Relaxed structures from a DFT study of Ti(C5Me5)(OMe)3 adsorbed on bare Cu(111)

They can include metastable forms and reference structures, such as a clean host or a free molecule. Learned potentials proposed many of the starting structures, and made any amorphous part.

The free adsorbate (C13H24O3Ti), relaxed in rev-vdW-DF2:
41
C13H24O3Ti
Ti -0.569 -0.447 0.321
C 1.385 2.095 1.626
C 1.145 1.268 0.407
C 0.229 1.601 -0.637
C -0.63 2.826 -0.648
C 0.312 0.585 -1.633
C -0.398 0.537 -2.95
C 1.259 -0.389 -1.191
C 1.66 -1.6 -1.975
C 1.777 0.039 0.07
C 2.827 -0.65 0.888
H 1.771 3.091 1.354
H 2.116 1.625 2.296
H 0.451 2.235 2.193
H -1.139 2.965 0.319
H -1.4 2.783 -1.429
H -0.025 3.731 -0.829
H -0.95 -0.406 -3.088
H 0.322 0.62 -3.781
H -1.115 1.361 -3.056
H 0.789 -2.121 -2.401
H 2.313 -1.322 -2.82
H 2.213 -2.321 -1.361
H 3.796 -0.131 0.8
H 2.981 -1.687 0.563
H 2.567 -0.671 1.957
C -3.263 0.278 -0.904
O -2.204 -0.547 -0.503
H -3.086 0.702 -1.909
H -3.41 1.117 -0.199
H -4.197 -0.309 -0.944
C 0.508 -3.279 1.168
O -0.26 -2.17 0.808
H 1.139 -3.62 0.327
H -0.155 -4.114 1.455
H 1.167 -3.051 2.024
C -2.02 -0.146 2.763
O -1.04 0.41 1.908
H -2.982 -0.292 2.239
H -2.186 0.534 3.616
H -1.699 -1.128 3.156

The free adsorbate (C13H24O3Ti), relaxed in vdW-DF2:
41
C13H24O3Ti
Ti -0.618 -0.476 0.33
C 1.378 2.131 1.614
C 1.142 1.281 0.394
C 0.232 1.603 -0.663
C -0.621 2.848 -0.708
C 0.327 0.575 -1.654
C -0.37 0.521 -2.992
C 1.277 -0.394 -1.194
C 1.708 -1.61 -1.98
C 1.78 0.045 0.075
C 2.841 -0.632 0.912
H 1.765 3.116 1.331
H 2.102 1.672 2.288
H 0.452 2.28 2.176
H -1.12 3.023 0.249
H -1.39 2.789 -1.479
H -0.011 3.733 -0.919
H -0.856 -0.443 -3.162
H 0.347 0.671 -3.806
H -1.132 1.296 -3.083
H 0.855 -2.14 -2.41
H 2.362 -1.322 -2.811
H 2.261 -2.318 -1.362
H 3.795 -0.1 0.837
H 3.014 -1.659 0.591
H 2.569 -0.658 1.97
C -3.34 0.347 -0.905
O -2.288 -0.512 -0.482
H -3.145 0.74 -1.909
H -3.457 1.193 -0.217
H -4.277 -0.217 -0.93
C 0.493 -3.328 1.151
O -0.339 -2.255 0.735
H 1.182 -3.62 0.35
H -0.13 -4.191 1.403
H 1.08 -3.049 2.034
C -2.016 -0.214 2.88
O -1.022 0.323 1.993
H -3.002 -0.234 2.4
H -2.069 0.417 3.772
H -1.761 -1.236 3.183
